Relaxed structures: Fm-3m GeTe(110) on Pm-3m Ca3BiN(110)

4 cells of GeTe(110) on 3 of Ca3BiN(110), with [1-10] along [1-11]; the film is strained by +0.5% and +0.5% in the plane and −0.2% along its normal. The learned potential PET-MAD placed the film on the substrate, for up to three pairs of terminations. DFT then relaxed up to 6 Å on each side of the interface, with the rest of the substrate held and the rest of the film rigid, and the same atoms of each slab alone.

The interface (21 Bi, 63 Ca, 44 Ge, 21 N and 44 Te atoms), relaxed in r2SCAN+rVV10:
193
Lattice="4.8769 6.897 0 -9.7538 6.897 0 0 0 60.48" pbc="T T F"
Ca -7.319 5.337 6.868
Ca -2.442 5.337 6.868
Ca 2.435 5.337 6.868
Ca 0.001 3.282 8.187
N -2.442 3.603 8.227
N 2.434 3.603 8.227
Bi -4.879 6.813 8.221
Bi -0.002 6.813 8.221
Ca -4.876 10.179 8.187
Ca 0.001 10.179 8.187
N -2.442 10.5 8.227
Bi -4.879 13.71 8.221
Ca -7.314 8.52 9.75
Ca -2.437 8.52 9.75
Ca 2.44 8.52 9.75
Ca -2.437 5.089 10.059
Ca 2.439 5.089 10.059
Ca -2.437 11.986 10.059
Ca 0.001 0.014 11.642
Ca -4.876 6.911 11.642
Ca 0.001 6.911 11.642
Bi -0.003 3.398 11.657
N -7.317 6.902 11.659
N -2.44 6.902 11.659
N 2.436 6.902 11.659
Bi -4.88 10.295 11.657
Bi -0.003 10.295 11.657
Ca -2.438 1.724 13.349
Ca -7.315 5.173 13.349
Ca -2.438 5.173 13.349
Ca 2.438 5.173 13.349
Ca -7.315 8.621 13.349
Ca -2.439 8.621 13.349
Bi 0 0 15.073
Ca -4.877 3.449 15.073
N -2.439 3.449 15.073
Ca 0 3.449 15.073
N 2.438 3.448 15.073
Bi -4.877 6.897 15.073
Bi 0 6.897 15.073
Ca -4.877 10.345 15.073
N -2.439 10.345 15.073
Ca -2.438 1.724 16.798
Ca -7.315 5.173 16.798
Ca -2.438 5.173 16.798
Ca 2.438 5.173 16.798
Ca -7.315 8.621 16.798
Ca -2.439 8.621 16.798
Ca 0 0 18.522
Bi -4.877 3.449 18.522
Bi 0 3.449 18.522
N -7.315 6.897 18.522
Ca -4.877 6.897 18.522
N -2.439 6.897 18.522
Ca 0 6.897 18.522
N 2.438 6.897 18.522
Bi -4.877 10.345 18.522
Ca -2.438 1.724 20.246
Ca -7.315 5.173 20.246
Ca -2.438 5.173 20.246
Ca 2.438 5.173 20.246
Ca -7.315 8.621 20.246
Ca -2.439 8.621 20.246
Bi 0 0 21.97
Ca -4.877 3.449 21.97
N -2.439 3.449 21.97
Ca 0 3.449 21.97
N 2.438 3.448 21.97
Bi -4.877 6.897 21.97
Bi 0 6.897 21.97
Ca -4.877 10.345 21.97
N -2.439 10.345 21.97
Ca -2.438 1.724 23.695
Ca -7.315 5.173 23.695
Ca -2.438 5.173 23.695
Ca 2.438 5.173 23.695
Ca -7.315 8.621 23.695
Ca -2.439 8.621 23.695
N -2.434 6.9 25.348
Ca 0.005 0.018 25.436
Bi 0.011 3.419 25.384
N -7.316 6.896 25.379
Ca -4.874 6.914 25.416
Ca 0.01 6.92 25.403
N 2.45 6.894 25.371
Bi -4.873 10.318 25.393
Bi 0.008 10.327 25.377
Ca -2.41 5.111 27.022
Ca 2.451 5.079 27.05
Ca -2.439 11.997 27.054
Ca -7.301 8.556 27.348
Ca -2.422 8.574 27.311
Ca 2.446 8.571 27.3
Bi -4.836 6.785 28.71
Bi 0.018 6.828 28.663
N -2.41 3.618 28.772
N 2.429 3.572 28.847
N -2.413 10.477 28.795
Bi -4.886 13.696 28.801
Ca -0.033 3.223 29.115
Ca 0.051 10.227 29.063
Ca -4.841 10.136 29.199
Ca 2.356 5.377 30.249
Ca -7.299 5.362 30.302
Ca -2.315 5.421 30.272
Ge -4.562 4.842 32.095
Ge -1.21 9.554 32.082
Te -0.973 3.677 32.513
Te -3.712 10.488 32.498
Ge 1.195 2.077 32.622
Te -6 7.022 32.629
Te 1.31 7.189 32.642
Ge 3.632 5.597 32.934
Te -4.844 3.582 34.494
Ge 0.002 5.524 34.496
Te 0.15 0.289 34.613
Ge -2.502 2.015 34.56
Te 2.56 3.645 34.618
Ge -7.294 5.532 34.596
Te -2.369 7.077 34.623
Ge -4.772 8.834 34.612
Ge -3.61 5.582 36.675
Te -6.003 7.061 36.734
Te 1.369 7.135 36.734
Ge -1.387 8.77 36.672
Te -1.087 3.667 36.795
Te -3.587 10.489 36.767
Ge 1.157 2.105 36.916
Ge 3.59 5.502 36.871
Te 0.086 0.217 38.836
Ge -2.353 1.941 38.836
Te -4.791 3.665 38.836
Te 2.524 3.665 38.836
Ge -7.23 5.389 38.836
Ge 0.086 5.389 38.836
Te -2.353 7.114 38.836
Ge -4.791 8.838 38.836
Ge 1.305 1.941 40.935
Te -1.133 3.665 40.935
Ge -3.572 5.389 40.935
Ge 3.743 5.389 40.935
Te -6.01 7.114 40.935
Te 1.305 7.114 40.935
Ge -1.133 8.838 40.935
Te -3.572 10.562 40.935
Te 0.086 0.217 43.033
Ge -2.353 1.941 43.033
Te -4.791 3.665 43.033
Te 2.524 3.665 43.033
Ge -7.23 5.389 43.033
Ge 0.086 5.389 43.033
Te -2.353 7.114 43.033
Ge -4.791 8.838 43.033
Ge 1.305 1.941 45.132
Te -1.133 3.665 45.132
Ge -3.572 5.389 45.132
Ge 3.743 5.389 45.132
Te -6.01 7.114 45.132
Te 1.305 7.114 45.132
Ge -1.133 8.838 45.132
Te -3.572 10.562 45.132
Te 0.086 0.217 47.23
Ge -2.353 1.941 47.23
Te -4.791 3.665 47.23
Te 2.524 3.665 47.23
Ge -7.23 5.389 47.23
Ge 0.086 5.389 47.23
Te -2.353 7.114 47.23
Ge -4.791 8.838 47.23
Ge 1.138 2.059 49.182
Ge -3.739 5.508 49.182
Ge 3.576 5.508 49.182
Ge -1.301 8.956 49.182
Te -1.08 3.627 49.255
Te -5.957 7.076 49.255
Te 1.358 7.076 49.255
Te -3.519 10.525 49.255
Te -4.737 3.625 51.471
Te -9.614 7.074 51.471
Te -2.299 7.074 51.471
Te -7.176 10.522 51.471
Ge -2.416 1.99 51.699
Ge -7.293 5.439 51.699
Ge 0.022 5.439 51.699
Ge -4.855 8.887 51.699
Ge 1.162 2.042 53.306
Ge -3.715 5.49 53.306
Ge 3.6 5.49 53.306
Ge -1.277 8.938 53.306
Te -1.053 3.61 53.579
Te -5.93 7.059 53.579
Te 1.385 7.059 53.579
Te -3.492 10.507 53.579

The strained slab of Fm-3m GeTe(110) alone (44 Ge and 44 Te atoms), relaxed in r2SCAN+rVV10:
88
Lattice="4.8769 6.897 0 -9.7538 6.897 0 0 0 34.56" pbc="T T F"
Te -1.091 3.728 6.763
Te -5.968 7.177 6.763
Te 1.349 7.176 6.764
Te -3.528 10.624 6.763
Ge 1.1 2.178 7.003
Ge -3.777 5.627 7.004
Ge 3.54 5.626 7.004
Ge -1.337 9.074 7.003
Ge -2.441 2.097 8.649
Ge -7.318 5.546 8.648
Ge -0.003 5.546 8.649
Ge -4.88 8.995 8.648
Te 0.106 0.294 8.841
Te -4.771 3.742 8.84
Te 2.544 3.742 8.841
Te -2.332 7.191 8.84
Te -1.12 3.748 11.012
Te -5.997 7.196 11.012
Te 1.32 7.195 11.012
Te -3.557 10.643 11.012
Ge 1.097 2.18 11.124
Ge -3.78 5.628 11.123
Ge 3.537 5.627 11.123
Ge -1.34 9.076 11.123
Te 0.059 0.327 13.078
Ge -2.379 2.051 13.078
Te -4.818 3.776 13.078
Te 2.498 3.776 13.078
Ge -7.256 5.5 13.078
Ge 0.059 5.5 13.078
Te -2.379 7.224 13.078
Ge -4.818 8.948 13.078
Ge 1.278 2.051 15.177
Te -1.16 3.776 15.177
Ge -3.599 5.5 15.177
Ge 3.717 5.5 15.177
Te -6.037 7.224 15.177
Te 1.278 7.224 15.177
Ge -1.16 8.948 15.177
Te -3.599 10.673 15.177
Te 0.059 0.327 17.275
Ge -2.379 2.051 17.275
Te -4.818 3.776 17.275
Te 2.498 3.776 17.275
Ge -7.256 5.5 17.275
Ge 0.059 5.5 17.275
Te -2.379 7.224 17.275
Ge -4.818 8.948 17.275
Ge 1.278 2.051 19.373
Te -1.16 3.776 19.373
Ge -3.599 5.5 19.373
Ge 3.717 5.5 19.373
Te -6.037 7.224 19.373
Te 1.278 7.224 19.373
Ge -1.16 8.948 19.373
Te -3.599 10.673 19.373
Te 0.059 0.327 21.472
Ge -2.379 2.051 21.472
Te -4.818 3.776 21.472
Te 2.498 3.776 21.472
Ge -7.256 5.5 21.472
Ge 0.059 5.5 21.472
Te -2.379 7.224 21.472
Ge -4.818 8.948 21.472
Ge 1.111 2.17 23.424
Ge -3.766 5.618 23.424
Ge 3.549 5.618 23.424
Ge -1.327 9.066 23.424
Te -1.107 3.738 23.497
Te -5.984 7.186 23.497
Te 1.332 7.186 23.497
Te -3.546 10.635 23.497
Te 0.113 0.287 25.713
Te -4.764 3.736 25.713
Te 2.551 3.735 25.713
Te -2.326 7.184 25.713
Ge -2.443 2.101 25.941
Ge -7.32 5.549 25.941
Ge -0.004 5.549 25.941
Ge -4.881 8.998 25.941
Ge 1.135 2.152 27.548
Ge -3.742 5.6 27.548
Ge 3.573 5.6 27.548
Ge -1.304 9.049 27.548
Te -1.08 3.72 27.821
Te -5.957 7.169 27.821
Te 1.359 7.169 27.821
Te -3.518 10.617 27.821
